Relaxed structures from a DFT study of an adlayer of atomic F on Co/Si-terminated CoSi(100)

They can include metastable forms and reference structures, such as a clean host or a free molecule. Learned potentials proposed many of the starting structures, and made any amorphous part.

A slab (Co48F6Si48), relaxed in rev-vdW-DF2 with the first 48 atoms held:
102
Lattice="12.4992 0 0 -3.1248 9.3744 0 0 0 22.5" pbc="T T F"
Co 0 2.219 6
Co 6.25 2.219 6
Co 3.125 5.344 6
Co 9.374 5.344 6
Co 0 8.469 6
Co 6.25 8.469 6
Si 0.983 0 6.055
Si 7.232 0 6.055
Si 4.107 3.125 6.055
Si 10.357 3.125 6.055
Si 0.983 6.25 6.055
Si 7.232 6.25 6.055
Si 4.687 0.58 6.874
Si 10.937 0.58 6.874
Co 2.468 1.562 6.929
Co 8.718 1.562 6.929
Si 1.562 3.704 6.874
Si 7.812 3.704 6.874
Co -0.657 4.687 6.929
Co 5.593 4.687 6.929
Si -1.562 6.829 6.874
Si 4.687 6.829 6.874
Co 2.468 7.812 6.929
Co 8.718 7.812 6.929
Co 4.687 2.468 8.21
Co 10.937 2.468 8.21
Co 1.562 5.593 8.21
Co 7.812 5.593 8.21
Co -1.562 8.718 8.21
Co 4.687 8.718 8.21
Si 0.58 1.562 8.264
Si 6.829 1.562 8.264
Si 3.704 4.687 8.264
Si 9.954 4.687 8.264
Si 0.58 7.812 8.264
Si 6.829 7.812 8.264
Co 5.344 0 9.139
Co 11.594 0 9.139
Si 3.125 0.983 9.084
Si 9.374 0.983 9.084
Co 2.219 3.125 9.139
Co 8.469 3.125 9.139
Si 0 4.107 9.084
Si 6.25 4.107 9.084
Co -0.906 6.25 9.139
Co 5.344 6.25 9.139
Si 3.125 7.232 9.084
Si 9.374 7.232 9.084
Co 0.008 2.229 10.413
Co 6.261 2.221 10.422
Co 3.144 5.34 10.412
Co 9.388 5.355 10.421
Co 0.016 8.477 10.421
Co 6.272 8.469 10.42
Si 7.238 0.001 10.479
Si 4.106 3.101 10.501
Si 10.348 3.129 10.496
Si 0.982 6.234 10.487
Si 7.234 6.247 10.504
Si -2.139 9.361 10.519
Si 4.693 0.535 11.347
Si 10.941 0.567 11.289
Co 2.474 1.528 11.326
Co 8.728 1.515 11.331
Si 1.578 3.697 11.299
Si 7.816 3.696 11.291
Co -0.641 4.649 11.333
Co 5.603 4.63 11.343
Si -1.551 6.84 11.302
Si 4.709 6.818 11.287
Co 2.496 7.777 11.286
Co 8.763 7.767 11.342
Co 4.691 2.408 12.589
Co 10.961 2.49 12.574
Co 1.6 5.612 12.593
Co 7.835 5.607 12.591
Co 4.75 8.749 12.57
Si 0.572 1.62 12.748
Co -1.447 8.797 12.668
Si 6.837 1.571 12.827
Si 3.733 4.664 12.8
Si 9.967 4.736 12.834
Si 0.638 7.796 12.768
Si 6.866 7.837 12.833
Co 8.501 3.097 13.319
Co -0.871 6.238 13.329
Co 5.354 6.219 13.341
Co 8.518 9.355 13.322
Co 2.228 3.129 13.381
Si 3.254 7.144 13.439
Co 2.33 9.22 13.454
Si 9.533 0.942 13.614
Si 6.393 4.034 13.615
Si 0.119 4.072 13.623
Si 9.552 7.229 13.646
Si 3.23 0.935 13.804
F 4.229 0.251 15.041
F 2.365 1.757 15.021
F 9.125 0.864 15.194
F -0.292 4.029 15.204
F 5.973 3.998 15.195
F 9.137 7.119 15.222

A slab (Co48F9Si48), relaxed in rev-vdW-DF2 with the first 48 atoms held:
105
Lattice="12.4992 0 0 -3.1248 9.3744 0 0 0 22.5" pbc="T T F"
Co 0 2.219 6
Co 6.25 2.219 6
Co 3.125 5.344 6
Co 9.374 5.344 6
Co 0 8.469 6
Co 6.25 8.469 6
Si 0.983 0 6.055
Si 7.232 0 6.055
Si 4.107 3.125 6.055
Si 10.357 3.125 6.055
Si 0.983 6.25 6.055
Si 7.232 6.25 6.055
Si 4.687 0.58 6.874
Si 10.937 0.58 6.874
Co 2.468 1.562 6.929
Co 8.718 1.562 6.929
Si 1.562 3.704 6.874
Si 7.812 3.704 6.874
Co -0.657 4.687 6.929
Co 5.593 4.687 6.929
Si -1.562 6.829 6.874
Si 4.687 6.829 6.874
Co 2.468 7.812 6.929
Co 8.718 7.812 6.929
Co 4.687 2.468 8.21
Co 10.937 2.468 8.21
Co 1.562 5.593 8.21
Co 7.812 5.593 8.21
Co -1.562 8.718 8.21
Co 4.687 8.718 8.21
Si 0.58 1.562 8.264
Si 6.829 1.562 8.264
Si 3.704 4.687 8.264
Si 9.954 4.687 8.264
Si 0.58 7.812 8.264
Si 6.829 7.812 8.264
Co 5.344 0 9.139
Co 11.594 0 9.139
Si 3.125 0.983 9.084
Si 9.374 0.983 9.084
Co 2.219 3.125 9.139
Co 8.469 3.125 9.139
Si 0 4.107 9.084
Si 6.25 4.107 9.084
Co -0.906 6.25 9.139
Co 5.344 6.25 9.139
Si 3.125 7.232 9.084
Si 9.374 7.232 9.084
Co 0.001 2.229 10.438
Co 6.264 2.224 10.42
Co 3.155 5.344 10.405
Co 9.395 5.343 10.409
Co 0.004 8.475 10.415
Co 6.267 8.479 10.401
Si 0.971 0.007 10.493
Si 7.222 0.002 10.502
Si 4.11 3.104 10.509
Si 10.359 3.094 10.535
Si 7.237 6.245 10.48
Si 0.982 6.255 10.488
Si 4.652 0.566 11.346
Co 2.49 1.536 11.286
Co 8.758 1.529 11.295
Si 1.598 3.687 11.289
Si 7.836 3.677 11.305
Co -0.627 4.636 11.344
Co 5.623 4.628 11.324
Si -1.549 6.812 11.278
Si 4.707 6.804 11.277
Co 2.48 7.763 11.33
Co 8.721 7.783 11.307
Si 10.895 0.587 11.389
Co 1.63 5.609 12.541
Co 4.719 8.671 12.546
Co 4.78 2.494 12.612
Co 7.848 5.607 12.554
Co -1.597 8.663 12.561
Co 11.086 2.544 12.731
Si 9.961 4.767 12.75
Si 0.694 1.529 12.781
Si 6.932 1.567 12.792
Si 3.751 4.722 12.824
Si 6.875 7.801 12.782
Si 0.601 7.896 12.82
Co 5.403 6.201 13.313
Co -0.868 6.252 13.323
Co 2.308 3.113 13.366
Co 8.544 3.115 13.364
Co 8.495 9.319 13.393
Co 2.293 9.365 13.35
Si 0.216 4.065 13.556
Si 6.431 4.057 13.624
Si 3.293 7.152 13.591
Si 9.486 7.155 13.671
Si 3.791 1.337 14.357
Si 10.548 1.962 14.817
F 2.516 0.46 14.907
F -0.28 4.746 14.999
F 10.514 0.33 15.151
F 6.1 4.112 15.218
F 2.836 7.203 15.159
F 9.111 7.029 15.251
F 9.042 2.38 15.353
F 4.317 1.908 15.77
F 11.478 2.442 16.022

A slab (Co48F9Si48), relaxed in rev-vdW-DF2 with the first 48 atoms held:
105
Lattice="12.4992 0 0 -3.1248 9.3744 0 0 0 22.5" pbc="T T F"
Co 0 2.219 6
Co 6.25 2.219 6
Co 3.125 5.344 6
Co 9.374 5.344 6
Co 0 8.469 6
Co 6.25 8.469 6
Si 0.983 0 6.055
Si 7.232 0 6.055
Si 4.107 3.125 6.055
Si 10.357 3.125 6.055
Si 0.983 6.25 6.055
Si 7.232 6.25 6.055
Si 4.687 0.58 6.874
Si 10.937 0.58 6.874
Co 2.468 1.562 6.929
Co 8.718 1.562 6.929
Si 1.562 3.704 6.874
Si 7.812 3.704 6.874
Co -0.657 4.687 6.929
Co 5.593 4.687 6.929
Si -1.562 6.829 6.874
Si 4.687 6.829 6.874
Co 2.468 7.812 6.929
Co 8.718 7.812 6.929
Co 4.687 2.468 8.21
Co 10.937 2.468 8.21
Co 1.562 5.593 8.21
Co 7.812 5.593 8.21
Co -1.562 8.718 8.21
Co 4.687 8.718 8.21
Si 0.58 1.562 8.264
Si 6.829 1.562 8.264
Si 3.704 4.687 8.264
Si 9.954 4.687 8.264
Si 0.58 7.812 8.264
Si 6.829 7.812 8.264
Co 5.344 0 9.139
Co 11.594 0 9.139
Si 3.125 0.983 9.084
Si 9.374 0.983 9.084
Co 2.219 3.125 9.139
Co 8.469 3.125 9.139
Si 0 4.107 9.084
Si 6.25 4.107 9.084
Co -0.906 6.25 9.139
Co 5.344 6.25 9.139
Si 3.125 7.232 9.084
Si 9.374 7.232 9.084
Co 0.012 2.224 10.426
Co 6.274 2.229 10.411
Co 3.129 5.341 10.41
Co 9.38 5.35 10.409
Co 0.016 8.48 10.406
Co 6.269 8.479 10.412
Si 4.117 3.104 10.517
Si 10.361 3.1 10.525
Si 0.972 6.232 10.491
Si 7.222 6.248 10.501
Si -2.15 9.373 10.497
Si 4.112 9.372 10.485
Si 4.709 0.59 11.3
Co 2.538 1.518 11.304
Co 8.762 1.54 11.278
Si 1.561 3.664 11.329
Si 7.816 3.667 11.328
Co -0.659 4.649 11.328
Co 5.59 4.646 11.333
Si -1.549 6.824 11.287
Si 4.695 6.796 11.279
Co 2.451 7.757 11.322
Co 8.732 7.766 11.34
Si 10.899 0.585 11.368
Co 4.677 8.639 12.535
Co 1.555 5.565 12.569
Co 7.802 5.559 12.564
Co -1.521 8.727 12.572
Si 0.676 1.534 12.744
Co 4.84 2.528 12.668
Co 11.093 2.557 12.691
Si 9.943 4.745 12.738
Si 6.956 1.532 12.758
Si 3.69 4.724 12.751
Si 0.601 7.854 12.814
Si 6.849 7.87 12.813
Co 2.281 9.348 13.309
Co 11.646 0.007 13.368
Co 2.343 3.018 13.373
Co 8.646 3.049 13.407
Co -0.896 6.274 13.37
Co 5.352 6.263 13.374
Si 3.223 7.159 13.634
Si 9.499 7.185 13.6
Si 3.333 0.943 13.699
Si 6.426 4.017 13.778
Si 0.155 4.063 13.798
Si 10.068 1.42 14.452
F 7.392 3.349 15.039
F 1.131 3.361 15.022
F -0.696 4.926 14.987
F 5.558 4.893 14.954
F 8.885 0.466 15.05
F 2.785 7.129 15.205
F 9.022 7.216 15.163
F 2.984 0.69 15.269
F 10.719 1.96 15.827

A slab (Co48F9Si48), relaxed in rev-vdW-DF2 with the first 48 atoms held:
105
Lattice="12.4992 0 0 -3.1248 9.3744 0 0 0 22.5" pbc="T T F"
Co 0 2.219 6
Co 6.25 2.219 6
Co 3.125 5.344 6
Co 9.374 5.344 6
Co 0 8.469 6
Co 6.25 8.469 6
Si 0.983 0 6.055
Si 7.232 0 6.055
Si 4.107 3.125 6.055
Si 10.357 3.125 6.055
Si 0.983 6.25 6.055
Si 7.232 6.25 6.055
Si 4.687 0.58 6.874
Si 10.937 0.58 6.874
Co 2.468 1.562 6.929
Co 8.718 1.562 6.929
Si 1.562 3.704 6.874
Si 7.812 3.704 6.874
Co -0.657 4.687 6.929
Co 5.593 4.687 6.929
Si -1.562 6.829 6.874
Si 4.687 6.829 6.874
Co 2.468 7.812 6.929
Co 8.718 7.812 6.929
Co 4.687 2.468 8.21
Co 10.937 2.468 8.21
Co 1.562 5.593 8.21
Co 7.812 5.593 8.21
Co -1.562 8.718 8.21
Co 4.687 8.718 8.21
Si 0.58 1.562 8.264
Si 6.829 1.562 8.264
Si 3.704 4.687 8.264
Si 9.954 4.687 8.264
Si 0.58 7.812 8.264
Si 6.829 7.812 8.264
Co 5.344 0 9.139
Co 11.594 0 9.139
Si 3.125 0.983 9.084
Si 9.374 0.983 9.084
Co 2.219 3.125 9.139
Co 8.469 3.125 9.139
Si 0 4.107 9.084
Si 6.25 4.107 9.084
Co -0.906 6.25 9.139
Co 5.344 6.25 9.139
Si 3.125 7.232 9.084
Si 9.374 7.232 9.084
Co -0.002 2.223 10.446
Co 6.269 2.223 10.404
Co 3.133 5.342 10.412
Co 9.4 5.354 10.41
Co -0.003 8.488 10.367
Co 6.271 8.476 10.405
Si 7.231 -0.001 10.492
Si 4.106 3.101 10.497
Si 10.355 3.094 10.53
Si 7.237 6.249 10.486
Si 0.965 6.28 10.53
Si -2.153 9.368 10.537
Si 4.673 0.509 11.314
Co 8.745 1.529 11.296
Si 1.578 3.716 11.291
Si 7.831 3.673 11.304
Co -0.634 4.63 11.339
Co 5.617 4.62 11.321
Si 4.687 6.8 11.28
Si -1.538 6.877 11.263
Co 2.48 7.772 11.303
Co 8.752 7.785 11.316
Si 10.883 0.579 11.398
Co 2.492 1.497 11.355
Co 4.707 8.666 12.539
Co 4.762 2.444 12.557
Co 7.843 5.595 12.554
Co 1.631 5.681 12.594
Co 11.055 2.532 12.722
Co -1.492 8.736 12.68
Si 0.637 1.542 12.816
Si 6.909 1.558 12.813
Si 3.736 4.728 12.805
Si 9.953 4.749 12.76
Si 6.872 7.795 12.767
Co -0.879 6.244 13.226
Co 2.266 3.119 13.315
Co 5.412 6.189 13.302
Co 2.274 9.299 13.329
Co 8.527 3.106 13.364
Co 8.503 9.286 13.401
Si 3.304 0.958 13.603
Si 6.407 4.031 13.612
Si 0.201 4.091 13.574
Si 3.287 7.18 13.647
Si 9.509 7.164 13.646
Si 0.564 7.831 13.804
Si 10.523 1.943 14.815
F 10.471 0.303 15.113
F -0.272 4.641 15.053
F 2.877 1.242 15.164
F 5.995 3.958 15.188
F 9.168 6.982 15.226
F 3.226 7.003 15.268
F 9.026 2.374 15.361
F 0.526 7.762 15.426
F 11.465 2.369 16.027

A slab (Co48F9Si48), relaxed in rev-vdW-DF2 with the first 48 atoms held:
105
Lattice="12.4992 0 0 -3.1248 9.3744 0 0 0 22.5" pbc="T T F"
Co 0 2.219 6
Co 6.25 2.219 6
Co 3.125 5.344 6
Co 9.374 5.344 6
Co 0 8.469 6
Co 6.25 8.469 6
Si 0.983 0 6.055
Si 7.232 0 6.055
Si 4.107 3.125 6.055
Si 10.357 3.125 6.055
Si 0.983 6.25 6.055
Si 7.232 6.25 6.055
Si 4.687 0.58 6.874
Si 10.937 0.58 6.874
Co 2.468 1.562 6.929
Co 8.718 1.562 6.929
Si 1.562 3.704 6.874
Si 7.812 3.704 6.874
Co -0.657 4.687 6.929
Co 5.593 4.687 6.929
Si -1.562 6.829 6.874
Si 4.687 6.829 6.874
Co 2.468 7.812 6.929
Co 8.718 7.812 6.929
Co 4.687 2.468 8.21
Co 10.937 2.468 8.21
Co 1.562 5.593 8.21
Co 7.812 5.593 8.21
Co -1.562 8.718 8.21
Co 4.687 8.718 8.21
Si 0.58 1.562 8.264
Si 6.829 1.562 8.264
Si 3.704 4.687 8.264
Si 9.954 4.687 8.264
Si 0.58 7.812 8.264
Si 6.829 7.812 8.264
Co 5.344 0 9.139
Co 11.594 0 9.139
Si 3.125 0.983 9.084
Si 9.374 0.983 9.084
Co 2.219 3.125 9.139
Co 8.469 3.125 9.139
Si 0 4.107 9.084
Si 6.25 4.107 9.084
Co -0.906 6.25 9.139
Co 5.344 6.25 9.139
Si 3.125 7.232 9.084
Si 9.374 7.232 9.084
Co 0.022 2.236 10.416
Co 6.273 2.209 10.408
Co 3.133 5.349 10.411
Co 9.385 5.345 10.411
Co 0.001 8.473 10.408
Co 6.266 8.479 10.416
Si 4.112 3.103 10.479
Si 10.367 3.123 10.53
Si 0.974 6.23 10.517
Si 7.229 6.251 10.491
Si -2.149 9.361 10.496
Si 4.108 9.356 10.5
Si 4.699 0.565 11.3
Si 10.957 0.586 11.305
Co 2.499 1.522 11.297
Co 8.764 1.499 11.33
Si 1.577 3.693 11.34
Si 7.815 3.665 11.279
Co 5.598 4.63 11.296
Co -0.614 4.663 11.343
Si 4.693 6.791 11.328
Co 2.475 7.769 11.318
Co 8.71 7.792 11.294
Si -1.611 6.814 11.354
Co 7.794 5.519 12.547
Co 4.745 2.473 12.574
Co 1.636 5.62 12.641
Co -1.518 8.747 12.592
Co 4.704 8.681 12.571
Co 11.056 2.534 12.655
Si 9.972 4.748 12.74
Si 0.581 7.852 12.712
Si 0.653 1.56 12.761
Si 6.868 1.572 12.803
Si 3.751 4.657 12.759
Si 6.878 7.845 12.812
Co 8.537 3.079 13.3
Co 11.654 0.009 13.363
Co 2.325 3.031 13.384
Co 5.46 6.131 13.361
Co -0.892 6.309 13.434
Co 2.253 9.362 13.37
Si 9.55 0.95 13.634
Si 3.289 0.941 13.696
Si 6.403 3.978 13.674
Si 0.154 4.087 13.786
Si 3.245 7.142 13.776
Si 9.942 7.647 14.356
F 8.76 6.617 14.85
F 1.104 3.379 15.034
F -0.738 4.922 14.985
F 4.268 6.508 15.007
F 2.368 7.973 14.976
F 9.123 0.834 15.205
F 3.011 0.772 15.287
F 6.084 3.818 15.261
F -2.223 8.338 15.773

A slab (Co48F12Si48), relaxed in rev-vdW-DF2 with the first 48 atoms held:
108
Lattice="12.4992 0 0 -3.1248 9.3744 0 0 0 22.5" pbc="T T F"
Co 0 2.219 6
Co 6.25 2.219 6
Co 3.125 5.344 6
Co 9.374 5.344 6
Co 0 8.469 6
Co 6.25 8.469 6
Si 0.983 0 6.055
Si 7.232 0 6.055
Si 4.107 3.125 6.055
Si 10.357 3.125 6.055
Si 0.983 6.25 6.055
Si 7.232 6.25 6.055
Si 4.687 0.58 6.874
Si 10.937 0.58 6.874
Co 2.468 1.562 6.929
Co 8.718 1.562 6.929
Si 1.562 3.704 6.874
Si 7.812 3.704 6.874
Co -0.657 4.687 6.929
Co 5.593 4.687 6.929
Si -1.562 6.829 6.874
Si 4.687 6.829 6.874
Co 2.468 7.812 6.929
Co 8.718 7.812 6.929
Co 4.687 2.468 8.21
Co 10.937 2.468 8.21
Co 1.562 5.593 8.21
Co 7.812 5.593 8.21
Co -1.562 8.718 8.21
Co 4.687 8.718 8.21
Si 0.58 1.562 8.264
Si 6.829 1.562 8.264
Si 3.704 4.687 8.264
Si 9.954 4.687 8.264
Si 0.58 7.812 8.264
Si 6.829 7.812 8.264
Co 5.344 0 9.139
Co 11.594 0 9.139
Si 3.125 0.983 9.084
Si 9.374 0.983 9.084
Co 2.219 3.125 9.139
Co 8.469 3.125 9.139
Si 0 4.107 9.084
Si 6.25 4.107 9.084
Co -0.906 6.25 9.139
Co 5.344 6.25 9.139
Si 3.125 7.232 9.084
Si 9.374 7.232 9.084
Co 0.01 2.232 10.413
Co 6.257 2.224 10.4
Co 3.122 5.348 10.434
Co 9.396 5.344 10.399
Co -0.004 8.476 10.405
Co 6.261 8.464 10.404
Si 0.973 0.014 10.488
Si 4.099 3.115 10.492
Si 10.358 3.099 10.51
Si 7.238 6.235 10.486
Si 4.098 9.359 10.488
Si 0.982 6.221 10.572
Si 4.654 0.577 11.329
Co 8.732 1.508 11.281
Co 2.483 1.565 11.28
Si 7.84 3.669 11.297
Co -0.613 4.643 11.292
Co 5.644 4.629 11.289
Si -1.552 6.788 11.284
Si 4.694 6.776 11.325
Co 2.473 7.783 11.319
Co 8.721 7.77 11.312
Si 10.887 0.558 11.372
Si 1.523 3.731 11.393
Co -1.604 8.647 12.545
Co 4.692 8.645 12.541
Co 4.76 2.491 12.591
Co 11.066 2.451 12.618
Co 7.885 5.573 12.563
Si 3.808 4.623 12.727
Si 0.578 7.931 12.721
Si 0.701 1.525 12.755
Si 6.895 1.576 12.752
Si 10.029 4.711 12.756
Co 1.796 5.755 12.818
Si 6.882 7.78 12.786
Co 8.561 3.077 13.339
Co -0.848 6.248 13.34
Co 5.345 0.074 13.405
Co 2.251 3.125 13.433
Co 5.474 6.114 13.369
Co 8.511 9.289 13.383
Si 6.454 4.019 13.683
Si 9.48 7.119 13.663
Si 3.297 7.263 13.806
Si 3.662 1.398 14.36
Si 10.592 1.968 14.748
F 2.511 0.355 14.902
Si 1.209 5.19 14.881
F 4.317 6.557 14.995
F 2.523 8.196 15.01
F 9.005 2.056 15.207
F -0.385 5.421 15.248
F 10.932 0.429 15.292
F 1.398 3.578 15.263
F 6.225 3.877 15.284
F 9.174 6.963 15.253
F 4.093 2.052 15.767
F 11.305 2.849 15.869
F 1.905 5.837 16.159

A slab (Co48F12Si48), relaxed in rev-vdW-DF2 with the first 48 atoms held:
108
Lattice="12.4992 0 0 -3.1248 9.3744 0 0 0 22.5" pbc="T T F"
Co 0 2.219 6
Co 6.25 2.219 6
Co 3.125 5.344 6
Co 9.374 5.344 6
Co 0 8.469 6
Co 6.25 8.469 6
Si 0.983 0 6.055
Si 7.232 0 6.055
Si 4.107 3.125 6.055
Si 10.357 3.125 6.055
Si 0.983 6.25 6.055
Si 7.232 6.25 6.055
Si 4.687 0.58 6.874
Si 10.937 0.58 6.874
Co 2.468 1.562 6.929
Co 8.718 1.562 6.929
Si 1.562 3.704 6.874
Si 7.812 3.704 6.874
Co -0.657 4.687 6.929
Co 5.593 4.687 6.929
Si -1.562 6.829 6.874
Si 4.687 6.829 6.874
Co 2.468 7.812 6.929
Co 8.718 7.812 6.929
Co 4.687 2.468 8.21
Co 10.937 2.468 8.21
Co 1.562 5.593 8.21
Co 7.812 5.593 8.21
Co -1.562 8.718 8.21
Co 4.687 8.718 8.21
Si 0.58 1.562 8.264
Si 6.829 1.562 8.264
Si 3.704 4.687 8.264
Si 9.954 4.687 8.264
Si 0.58 7.812 8.264
Si 6.829 7.812 8.264
Co 5.344 0 9.139
Co 11.594 0 9.139
Si 3.125 0.983 9.084
Si 9.374 0.983 9.084
Co 2.219 3.125 9.139
Co 8.469 3.125 9.139
Si 0 4.107 9.084
Si 6.25 4.107 9.084
Co -0.906 6.25 9.139
Co 5.344 6.25 9.139
Si 3.125 7.232 9.084
Si 9.374 7.232 9.084
Co -0.001 2.23 10.433
Co 6.268 2.224 10.41
Co 3.141 5.338 10.411
Co 9.387 5.346 10.403
Co 0.005 8.482 10.399
Co 6.252 8.477 10.409
Si 0.974 0.007 10.479
Si 4.115 3.108 10.499
Si 0.981 6.245 10.504
Si 7.227 6.252 10.48
Si 4.093 9.357 10.513
Si 10.361 3.086 10.562
Co 2.506 1.531 11.264
Co 8.763 1.514 11.293
Si 1.584 3.655 11.326
Si 7.835 3.673 11.3
Co -0.648 4.647 11.334
Co 5.642 4.636 11.305
Si -1.553 6.816 11.262
Co 2.465 7.773 11.294
Co 8.716 7.79 11.303
Si 4.663 0.556 11.362
Si 10.897 0.607 11.38
Si 4.646 6.77 11.363
Co -1.583 8.658 12.541
Co 4.789 2.49 12.59
Co 1.564 5.514 12.559
Co 7.854 5.598 12.551
Co 4.713 8.626 12.586
Si 0.717 1.494 12.719
Si 6.92 1.587 12.748
Si 9.957 4.777 12.731
Co 11.175 2.608 12.822
Si 3.797 4.662 12.761
Si 6.879 7.795 12.768
Si 0.633 7.902 12.779
Co 8.563 3.106 13.346
Co -0.893 6.303 13.331
Co 5.433 0.026 13.391
Co 2.408 3.027 13.395
Co 5.461 6.128 13.379
Co 8.482 9.335 13.382
Si 6.441 4.033 13.682
Si 9.458 7.179 13.665
Si 0.191 4.097 13.801
Si 3.76 1.331 14.386
Si 3.776 7.665 14.442
F 2.562 6.561 14.627
F 2.547 0.354 14.914
Si 10.562 1.994 14.865
F 1.208 3.416 15.005
F -0.569 5.066 14.973
F 8.954 2.12 15.227
F 9.092 7.026 15.242
F 10.806 0.393 15.261
F 6.217 3.896 15.283
F 4.914 6.891 15.375
F 3.196 8.814 15.466
F 4.304 1.865 15.802
F 11.219 2.694 16.136

A slab (Co48F12Si48), relaxed in rev-vdW-DF2 with the first 48 atoms held:
108
Lattice="12.4992 0 0 -3.1248 9.3744 0 0 0 22.5" pbc="T T F"
Co 0 2.219 6
Co 6.25 2.219 6
Co 3.125 5.344 6
Co 9.374 5.344 6
Co 0 8.469 6
Co 6.25 8.469 6
Si 0.983 0 6.055
Si 7.232 0 6.055
Si 4.107 3.125 6.055
Si 10.357 3.125 6.055
Si 0.983 6.25 6.055
Si 7.232 6.25 6.055
Si 4.687 0.58 6.874
Si 10.937 0.58 6.874
Co 2.468 1.562 6.929
Co 8.718 1.562 6.929
Si 1.562 3.704 6.874
Si 7.812 3.704 6.874
Co -0.657 4.687 6.929
Co 5.593 4.687 6.929
Si -1.562 6.829 6.874
Si 4.687 6.829 6.874
Co 2.468 7.812 6.929
Co 8.718 7.812 6.929
Co 4.687 2.468 8.21
Co 10.937 2.468 8.21
Co 1.562 5.593 8.21
Co 7.812 5.593 8.21
Co -1.562 8.718 8.21
Co 4.687 8.718 8.21
Si 0.58 1.562 8.264
Si 6.829 1.562 8.264
Si 3.704 4.687 8.264
Si 9.954 4.687 8.264
Si 0.58 7.812 8.264
Si 6.829 7.812 8.264
Co 5.344 0 9.139
Co 11.594 0 9.139
Si 3.125 0.983 9.084
Si 9.374 0.983 9.084
Co 2.219 3.125 9.139
Co 8.469 3.125 9.139
Si 0 4.107 9.084
Si 6.25 4.107 9.084
Co -0.906 6.25 9.139
Co 5.344 6.25 9.139
Si 3.125 7.232 9.084
Si 9.374 7.232 9.084
Co 0.001 2.231 10.415
Co 6.259 2.228 10.4
Co 3.121 5.347 10.432
Co 9.39 5.352 10.408
Co 0.002 8.473 10.402
Co 6.273 8.463 10.403
Si 0.971 0.006 10.483
Si 4.101 3.127 10.485
Si 10.343 3.107 10.517
Si 7.238 6.233 10.502
Si 4.109 9.363 10.491
Si 0.984 6.21 10.563
Si 4.699 0.561 11.265
Co 2.473 1.543 11.303
Co 8.737 1.511 11.281
Co -0.614 4.649 11.287
Co 5.636 4.653 11.264
Si -1.549 6.805 11.297
Si 4.696 6.771 11.323
Co 2.468 7.771 11.309
Co 8.747 7.77 11.318
Si 10.885 0.557 11.382
Si 1.518 3.74 11.386
Si 7.79 3.663 11.367
Co 4.684 2.401 12.547
Co 4.702 8.629 12.531
Co 11.054 2.461 12.623
Co 7.913 5.593 12.59
Co -1.543 8.728 12.561
Si 3.849 4.615 12.721
Si 0.579 7.908 12.726
Si 0.657 1.528 12.771
Si 6.907 1.589 12.768
Si 10.04 4.709 12.755
Co 1.825 5.758 12.827
Si 6.889 7.797 12.776
Co 5.364 0.03 13.335
Co -0.819 6.238 13.34
Co 2.236 3.092 13.381
Co 8.556 3.111 13.397
Co 5.526 6.135 13.402
Co 8.527 9.28 13.393
Si 3.22 0.93 13.667
Si 9.539 7.162 13.659
Si 3.351 7.235 13.822
Si 6.884 4.426 14.375
Si 10.593 1.964 14.748
F 5.678 3.434 14.896
Si 1.235 5.182 14.885
F 4.349 6.532 15.031
F 2.574 8.194 14.994
F 2.842 0.772 15.242
F 9.005 2.033 15.214
F 1.443 3.568 15.246
F 10.942 0.425 15.292
F -0.361 5.404 15.252
F 9.302 7.043 15.261
F 7.445 4.93 15.797
F 11.304 2.844 15.871
F 1.922 5.828 16.169

A slab (Co48F12Si48), relaxed in rev-vdW-DF2 with the first 48 atoms held:
108
Lattice="12.4992 0 0 -3.1248 9.3744 0 0 0 22.5" pbc="T T F"
Co 0 2.219 6
Co 6.25 2.219 6
Co 3.125 5.344 6
Co 9.374 5.344 6
Co 0 8.469 6
Co 6.25 8.469 6
Si 0.983 0 6.055
Si 7.232 0 6.055
Si 4.107 3.125 6.055
Si 10.357 3.125 6.055
Si 0.983 6.25 6.055
Si 7.232 6.25 6.055
Si 4.687 0.58 6.874
Si 10.937 0.58 6.874
Co 2.468 1.562 6.929
Co 8.718 1.562 6.929
Si 1.562 3.704 6.874
Si 7.812 3.704 6.874
Co -0.657 4.687 6.929
Co 5.593 4.687 6.929
Si -1.562 6.829 6.874
Si 4.687 6.829 6.874
Co 2.468 7.812 6.929
Co 8.718 7.812 6.929
Co 4.687 2.468 8.21
Co 10.937 2.468 8.21
Co 1.562 5.593 8.21
Co 7.812 5.593 8.21
Co -1.562 8.718 8.21
Co 4.687 8.718 8.21
Si 0.58 1.562 8.264
Si 6.829 1.562 8.264
Si 3.704 4.687 8.264
Si 9.954 4.687 8.264
Si 0.58 7.812 8.264
Si 6.829 7.812 8.264
Co 5.344 0 9.139
Co 11.594 0 9.139
Si 3.125 0.983 9.084
Si 9.374 0.983 9.084
Co 2.219 3.125 9.139
Co 8.469 3.125 9.139
Si 0 4.107 9.084
Si 6.25 4.107 9.084
Co -0.906 6.25 9.139
Co 5.344 6.25 9.139
Si 3.125 7.232 9.084
Si 9.374 7.232 9.084
Co 6.257 8.473 10.341
Co 0.006 2.233 10.406
Co 6.257 2.228 10.41
Co 3.14 5.346 10.436
Co 9.381 5.354 10.415
Co -0.009 8.474 10.408
Si 0.957 0.011 10.497
Si 4.096 3.113 10.502
Si 10.357 3.089 10.505
Si 0.982 6.228 10.535
Si 4.1 9.362 10.506
Si 7.222 6.271 10.558
Si 4.731 6.849 11.244
Si 4.657 0.562 11.338
Co 2.492 1.547 11.275
Co 8.716 1.517 11.275
Si 7.846 3.696 11.304
Co -0.626 4.643 11.29
Co 5.642 4.609 11.324
Si -1.557 6.798 11.29
Co 2.499 7.77 11.324
Co 8.723 7.784 11.333
Si 10.799 0.48 11.442
Si 1.52 3.7 11.393
Co 11.059 2.424 12.595
Co 4.762 2.468 12.596
Co 7.896 5.623 12.633
Co -1.601 8.659 12.558
Co 4.863 8.69 12.567
Si 0.685 1.532 12.728
Co 1.714 5.667 12.697
Si 0.594 7.924 12.728
Si 6.908 1.577 12.773
Si 3.78 4.622 12.785
Si 10.038 4.712 12.771
Co 5.381 6.182 13.222
Co 8.563 3.08 13.341
Co -0.801 6.226 13.321
Co 5.401 0.018 13.387
Co 2.292 3.057 13.427
Co 8.499 9.276 13.408
Si 3.347 7.176 13.501
Si 6.453 4.042 13.622
Si 9.52 7.132 13.689
Si 6.909 7.694 13.764
Si 3.718 1.321 14.365
Si 10.645 2.058 14.754
Si 1.258 5.129 14.808
F 2.514 0.322 14.88
F 2.831 7.94 14.916
F 9.059 1.897 15.173
F 1.272 3.501 15.179
F 6.073 4.066 15.199
F -0.236 5.581 15.327
F 9.505 6.95 15.306
F 11.289 0.657 15.369
F 6.735 7.648 15.381
F 4.165 1.942 15.782
F 11.146 3.13 15.822
F 2.21 5.639 15.982
